Relaxed crystal structures

MnFeF5 (C2/c), relaxed in r2SCAN+U:
{"group": "C2/c", "cell": {"a": 7.467, "b": 7.677, "c": 7.435, "beta": 120.06}, "sites": [["Mn", "4b", 0, 0.5, 0], ["Fe", "4a", 0, 0, 0], ["F", "4e", 0, 0.057, 0.25], ["F", "8f", 0.3022, 0.979, 0.1567], ["F", "8f", 0.0202, 0.2442, 0.9631]]}

MnFeF5 (P-1), relaxed in r2SCAN+U:
{"group": "P-1", "cell": {"a": 7.45, "b": 5.355, "c": 10.432, "alpha": 83.99, "beta": 69.54, "gamma": 69.81}, "sites": [["Mn", "2i", 0.2369, 0.0259, 0.0162], ["Mn", "1b", 0, 0, 0.5], ["Mn", "1f", 0.5, 0, 0.5], ["Fe", "2i", 0.7738, 0.411, 0.2465], ["Fe", "2i", 0.2736, 0.4089, 0.2523], ["F", "2i", 0.0668, 0.3196, 0.2082], ["F", "2i", 0.4991, 0.4197, 0.2969], ["F", "2i", 0.8763, 0.1128, 0.1168], ["F", "2i", 0.4521, 0.1459, 0.1066], ["F", "2i", 0.6892, 0.7032, 0.3676], ["F", "2i", 0.0901, 0.6573, 0.3939], ["F", "2i", 0.775, 0.1687, 0.4014], ["F", "2i", 0.2768, 0.1137, 0.3843], ["F", "2i", 0.7751, 0.6391, 0.095], ["F", "2i", 0.2727, 0.6923, 0.1275]]}

MnFeF5 (Pmma), relaxed in r2SCAN+U:
{"group": "Pmma", "cell": {"a": 7.511, "b": 3.888, "c": 6.372}, "sites": [["Mn", "2e", 0.25, 0, 0.5327], ["Fe", "2a", 0, 0, 0], ["F", "2e", 0.25, 0, 0.9129], ["F", "4i", 0.0496, 0, 0.2947], ["F", "2b", 0, 0.5, 0], ["F", "2f", 0.25, 0.5, 0.5753]]}
